Relaxed structures from a DFT study of Hf(N(CH3)2)4(NH) adsorbed on Hf/N-terminated HfN(100)

They can include metastable forms and reference structures, such as a clean host or a free molecule. Learned potentials proposed many of the starting structures, and made any amorphous part.

A slab (C8H25Hf61N65), relaxed in rev-vdW-DF2 with the first 60 atoms held:
159
Lattice="13.205 0 0 -6.2141 11.6514 0 0 0 27.5" pbc="T T F"
N 0.01 0 6
Hf 8.166 0.388 6
N 3.117 0.777 6
Hf 11.273 1.165 6
N 6.224 1.554 6
Hf 1.175 1.942 6
N 9.331 2.33 6
Hf 4.282 2.719 6
N -0.767 3.107 6
Hf 7.389 3.495 6
N 2.34 3.884 6
Hf 10.496 4.272 6
N 5.447 4.661 6
Hf 0.398 5.049 6
N 8.554 5.437 6
Hf 3.505 5.826 6
N -1.544 6.214 6
Hf 6.613 6.603 6
N 1.563 6.991 6
Hf -3.485 7.379 6
N 4.671 7.768 6
Hf -0.378 8.156 6
N 7.778 8.544 6
Hf 2.729 8.933 6
N -2.32 9.321 6
Hf 5.836 9.71 6
N 0.787 10.098 6
Hf -4.262 10.486 6
N 3.894 10.875 6
Hf -1.155 11.263 6
Hf 0.01 0 8.265
N 8.166 0.388 8.265
Hf 3.117 0.777 8.265
N 11.273 1.165 8.265
Hf 6.224 1.554 8.265
N 1.175 1.942 8.265
Hf 9.331 2.33 8.265
N 4.282 2.719 8.265
Hf -0.767 3.107 8.265
N 7.389 3.495 8.265
Hf 2.34 3.884 8.265
N 10.496 4.272 8.265
Hf 5.447 4.661 8.265
N 0.398 5.049 8.265
Hf 8.554 5.437 8.265
N 3.505 5.826 8.265
Hf -1.544 6.214 8.265
N 6.613 6.603 8.265
Hf 1.563 6.991 8.265
N -3.485 7.379 8.265
Hf 4.671 7.768 8.265
N -0.378 8.156 8.265
Hf 7.778 8.544 8.265
N 2.729 8.933 8.265
Hf -2.32 9.321 8.265
N 5.836 9.71 8.265
Hf 0.787 10.098 8.265
N -4.262 10.486 8.265
Hf 3.894 10.875 8.265
N -1.155 11.263 8.265
Hf 8.199 0.398 10.542
Hf 1.142 1.929 10.521
Hf 4.28 2.72 10.527
Hf 7.407 3.485 10.526
Hf 10.504 4.24 10.531
Hf 0.388 5.028 10.528
Hf 3.507 5.824 10.524
Hf 6.611 6.601 10.53
Hf -3.483 7.377 10.53
Hf -0.379 8.158 10.524
Hf 2.74 8.954 10.524
Hf 5.829 9.745 10.522
Hf -4.285 10.498 10.529
Hf -1.153 11.259 10.526
N 0.007 0.002 10.585
N 3.109 0.778 10.571
Hf 11.273 1.164 10.627
N 6.232 1.552 10.569
N 9.333 2.33 10.576
N -0.768 3.1 10.57
N 2.331 3.875 10.567
N 5.454 4.655 10.561
N 8.561 5.431 10.554
N -1.544 6.203 10.561
N 1.565 6.991 10.568
N 4.673 7.78 10.567
N 7.771 8.55 10.57
N -2.329 9.325 10.566
N 0.795 10.105 10.56
N 3.899 10.879 10.57
Hf 3.131 0.778 12.707
Hf 6.208 1.547 12.715
Hf 2.359 3.89 12.711
Hf 5.445 4.661 12.707
Hf 8.548 5.449 12.703
Hf -1.544 6.231 12.702
Hf 1.563 6.99 12.704
Hf 4.675 7.746 12.714
Hf 7.784 8.526 12.707
Hf -2.317 9.318 12.713
Hf 0.772 10.094 12.705
N 8.146 0.386 12.836
N 1.199 1.946 12.765
N 7.363 3.504 12.805
N 10.505 4.29 12.795
N 0.411 5.064 12.825
N 2.72 8.912 12.804
N 5.843 9.685 12.762
N -4.253 10.478 12.84
Hf 9.291 2.36 12.875
N 4.278 2.717 12.862
Hf -0.741 3.143 12.861
N 3.501 5.827 12.86
N 6.612 6.6 12.868
N -3.481 7.38 12.865
N -0.374 8.155 12.86
Hf 3.87 10.839 12.865
N -1.159 11.26 12.861
N 11.254 1.174 12.986
Hf -6.181 11.629 12.971
H 9.473 4.764 14.937
N 13 0.13 15.046
N -0.598 3.106 15.15
N 3.908 10.614 15.126
N 9.214 2.646 15.157
H 4.441 8.54 15.224
H 1.776 10.86 15.187
Hf 11.287 1.173 15.313
H 1.206 1.991 15.298
H 7.795 4.227 15.31
H 5.818 9.709 15.348
H 7.195 1.955 15.425
H 1.409 3.781 15.43
H -2.034 4.658 15.365
C 8.872 4.031 15.505
H 2.357 9.205 15.499
H -0.34 5.181 15.556
C 4.775 9.54 15.627
C 0.756 2.907 15.689
C 2.58 10.278 15.669
H -5.734 11.483 15.745
C -1.062 4.361 15.761
H 8.476 0.793 15.867
C 8.219 1.849 15.873
H 9.041 4.258 16.577
H 4.702 9.438 16.727
H 0.74 2.853 16.796
H 2.517 10.457 16.762
H 8.124 2.162 16.931
H -1.147 4.276 16.862
N 11.245 1.168 17.397
H 6.163 11.043 17.591
H 10.209 2.987 17.669
C 11.881 0.147 18.213
C 10.661 2.178 18.257
H 12.644 0.589 18.888
H 9.874 1.756 18.918
H 11.424 2.634 18.925
H 4.934 11.274 18.862

A slab (C8H25Hf61N65), relaxed in rev-vdW-DF2 with the first 60 atoms held:
159
Lattice="13.205 0 0 -6.2141 11.6514 0 0 0 27.5" pbc="T T F"
N 0.01 0 6
Hf 8.166 0.388 6
N 3.117 0.777 6
Hf 11.273 1.165 6
N 6.224 1.554 6
Hf 1.175 1.942 6
N 9.331 2.33 6
Hf 4.282 2.719 6
N -0.767 3.107 6
Hf 7.389 3.495 6
N 2.34 3.884 6
Hf 10.496 4.272 6
N 5.447 4.661 6
Hf 0.398 5.049 6
N 8.554 5.437 6
Hf 3.505 5.826 6
N -1.544 6.214 6
Hf 6.613 6.603 6
N 1.563 6.991 6
Hf -3.485 7.379 6
N 4.671 7.768 6
Hf -0.378 8.156 6
N 7.778 8.544 6
Hf 2.729 8.933 6
N -2.32 9.321 6
Hf 5.836 9.71 6
N 0.787 10.098 6
Hf -4.262 10.486 6
N 3.894 10.875 6
Hf -1.155 11.263 6
Hf 0.01 0 8.265
N 8.166 0.388 8.265
Hf 3.117 0.777 8.265
N 11.273 1.165 8.265
Hf 6.224 1.554 8.265
N 1.175 1.942 8.265
Hf 9.331 2.33 8.265
N 4.282 2.719 8.265
Hf -0.767 3.107 8.265
N 7.389 3.495 8.265
Hf 2.34 3.884 8.265
N 10.496 4.272 8.265
Hf 5.447 4.661 8.265
N 0.398 5.049 8.265
Hf 8.554 5.437 8.265
N 3.505 5.826 8.265
Hf -1.544 6.214 8.265
N 6.613 6.603 8.265
Hf 1.563 6.991 8.265
N -3.485 7.379 8.265
Hf 4.671 7.768 8.265
N -0.378 8.156 8.265
Hf 7.778 8.544 8.265
N 2.729 8.933 8.265
Hf -2.32 9.321 8.265
N 5.836 9.71 8.265
Hf 0.787 10.098 8.265
N -4.262 10.486 8.265
Hf 3.894 10.875 8.265
N -1.155 11.263 8.265
Hf 8.168 0.387 10.53
Hf 11.289 1.154 10.533
Hf 1.184 1.907 10.522
Hf 4.265 2.692 10.518
Hf 7.393 3.493 10.522
Hf 10.494 4.272 10.532
Hf 0.396 5.05 10.531
Hf 3.501 5.827 10.52
Hf 6.62 6.611 10.523
Hf -3.482 7.404 10.535
Hf -0.397 8.164 10.529
Hf 2.728 8.932 10.53
Hf 5.858 9.726 10.536
Hf -1.191 11.255 10.518
N 0.014 0.001 10.58
N 3.116 0.776 10.575
N 6.216 1.545 10.57
N 9.338 2.326 10.563
N -0.76 3.099 10.576
N 2.336 3.872 10.571
N 5.443 4.653 10.577
N 8.556 5.446 10.562
N -1.548 6.218 10.565
N 1.555 6.995 10.562
N 4.677 7.773 10.557
N 7.785 8.554 10.56
N -2.322 9.325 10.581
N 0.775 10.101 10.573
Hf -4.256 10.498 10.607
N 3.9 10.873 10.564
Hf 6.243 1.557 12.705
Hf 9.328 2.331 12.712
Hf -0.777 3.116 12.717
Hf 2.333 3.901 12.707
Hf 5.449 4.663 12.711
Hf 8.558 5.423 12.709
Hf -1.544 6.206 12.717
Hf 1.564 6.988 12.71
Hf 4.649 7.761 12.697
Hf 7.754 8.504 12.743
Hf 0.8 10.094 12.716
Hf 3.882 10.872 12.714
N 11.265 1.169 12.831
N 1.164 1.962 12.769
N 4.294 2.739 12.803
N 6.598 6.586 12.806
N -3.49 7.365 12.83
N -0.37 8.152 12.819
N 5.818 9.7 12.818
N -1.129 11.264 12.753
Hf 13.199 0 12.884
N 8.163 0.389 12.867
N 7.385 3.495 12.854
N 10.493 4.268 12.867
N 0.398 5.046 12.865
N 3.506 5.821 12.854
N 2.724 8.927 12.866
Hf -2.308 9.314 12.882
Hf 3.141 0.809 12.989
N -4.262 10.481 13.015
H 6.807 8.582 14.782
N 3.142 0.723 15.018
N -0.007 0.064 15.174
H 7.751 7.07 15.206
N -2.163 9.395 15.151
H -0.028 9.584 15.262
H -0.97 11.134 15.325
H 11.08 0.022 15.446
H 0.968 1.942 15.354
H -0.841 2.028 15.371
H -3.028 7.473 15.436
H -1.227 7.483 15.354
H 5.653 10.065 15.43
Hf -4.157 10.659 15.544
C 7.285 8.007 15.613
C -0.962 10.084 15.638
C 0.056 1.442 15.699
H 3.466 1.453 15.656
C -2.129 8.036 15.714
C 5.776 11.104 15.754
H 6.4 7.65 16.199
N 8.182 8.831 16.353
H -0.893 10.04 16.743
H 0.046 1.455 16.805
H -2.059 8.057 16.818
H 5.797 11.122 16.859
H 4.204 0.515 17.367
H 8.918 7.13 17.407
N -3.921 11.267 17.523
C 8.512 8.149 17.59
C 3.354 0.451 18.057
H 7.615 8.013 18.233
H -3.944 8.715 18.159
H 7.429 10.491 18.177
H 3.002 1.484 18.273
C -4.955 11.124 18.536
H 0.836 0.46 18.821
H 3.733 0.042 19.016
H -4.558 10.674 19.47
